Relaxed structures: MgSc2N

Biaxial strain was applied to MgSc2N in the (0001) plane. Positive strain is tensile. Indices refer to the conventional cell of the ordered crystal (P63/mmc). The atoms and the rest of the lattice relaxed, so that the only stress is the imposed one.

MgSc2N (P63/mmc), relaxed in r2SCAN (VASP):
{"group": "P6_3/mmc", "cell": {"a": 3.238, "c": 15.764}, "sites": [["Mg", "2c", "1/3", "2/3", 0.25], ["N", "2a", 0, 0, 0], ["Sc", "4f", "1/3", "2/3", 0.5771]]}

MgSc2N (P63/mmc), relaxed in PBEsol (GPAW):
{"group": "P6_3/mmc", "cell": {"a": 3.203, "c": 15.682}, "sites": [["Mg", "2c", "1/3", "2/3", 0.25], ["N", "2a", 0, 0, 0], ["Sc", "4f", "1/3", "2/3", 0.5761]]}

MgSc2N (P63/mmc), -3% biaxial strain in the (0001) plane, relaxed in r2SCAN (VASP):
{"group": "P6_3/mmc", "cell": {"a": 3.141, "c": 15.915}, "sites": [["Mg", "2c", "1/3", "2/3", 0.25], ["N", "2a", 0, 0, 0], ["Sc", "4f", "1/3", "2/3", 0.5779]]}

MgSc2N (P63/mmc), -3% biaxial strain in the (0001) plane, relaxed in PBEsol (GPAW):
{"group": "P6_3/mmc", "cell": {"a": 3.107, "c": 15.845}, "sites": [["Mg", "2c", "1/3", "2/3", 0.25], ["N", "2a", 0, 0, 0], ["Sc", "4f", "1/3", "2/3", 0.5769]]}

MgSc2N (P63/mmc), -1.5% biaxial strain in the (0001) plane, relaxed in r2SCAN (VASP):
{"group": "P6_3/mmc", "cell": {"a": 3.189, "c": 15.84}, "sites": [["Mg", "2c", "1/3", "2/3", 0.25], ["N", "2a", 0, 0, 0], ["Sc", "4f", "1/3", "2/3", 0.5775]]}

MgSc2N (P63/mmc), -1.5% biaxial strain in the (0001) plane, relaxed in PBEsol (GPAW):
{"group": "P6_3/mmc", "cell": {"a": 3.155, "c": 15.764}, "sites": [["Mg", "2c", "1/3", "2/3", 0.25], ["N", "2a", 0, 0, 0], ["Sc", "4f", "1/3", "2/3", 0.5765]]}

MgSc2N (P63/mmc), +1.5% biaxial strain in the (0001) plane, relaxed in r2SCAN (VASP):
{"group": "P6_3/mmc", "cell": {"a": 3.286, "c": 15.688}, "sites": [["Mg", "2c", "1/3", "2/3", 0.25], ["N", "2a", 0, 0, 0], ["Sc", "4f", "1/3", "2/3", 0.5767]]}

MgSc2N (P63/mmc), +1.5% biaxial strain in the (0001) plane, relaxed in PBEsol (GPAW):
{"group": "P6_3/mmc", "cell": {"a": 3.251, "c": 15.599}, "sites": [["Mg", "2c", "1/3", "2/3", 0.25], ["N", "2a", 0, 0, 0], ["Sc", "4f", "1/3", "2/3", 0.5757]]}

MgSc2N (P63/mmc), +3% biaxial strain in the (0001) plane, relaxed in r2SCAN (VASP):
{"group": "P6_3/mmc", "cell": {"a": 3.335, "c": 15.609}, "sites": [["Mg", "2c", "1/3", "2/3", 0.25], ["N", "2a", 0, 0, 0], ["Sc", "4f", "1/3", "2/3", 0.5762]]}

MgSc2N (P63/mmc), +3% biaxial strain in the (0001) plane, relaxed in PBEsol (GPAW):
{"group": "P6_3/mmc", "cell": {"a": 3.299, "c": 15.514}, "sites": [["Mg", "2c", "1/3", "2/3", 0.25], ["N", "2a", 0, 0, 0], ["Sc", "4f", "1/3", "2/3", 0.5752]]}

MgSc2N (P63/mmc), +3% biaxial strain in the (0001) plane, other dimensions held, relaxed in r2SCAN (VASP):
{"group": "P6_3/mmc", "cell": {"a": 3.335, "c": 15.764}, "sites": [["Mg", "2c", "1/3", "2/3", 0.25], ["N", "2a", 0, 0, 0], ["Sc", "4f", "1/3", "2/3", 0.5757]]}

MgSc2N (P63/mmc), +3% biaxial strain in the (0001) plane, other dimensions held, relaxed in PBEsol (GPAW):
{"group": "P6_3/mmc", "cell": {"a": 3.299, "c": 15.682}, "sites": [["Mg", "2c", "1/3", "2/3", 0.25], ["N", "2a", 0, 0, 0], ["Sc", "4f", "1/3", "2/3", 0.5746]]}
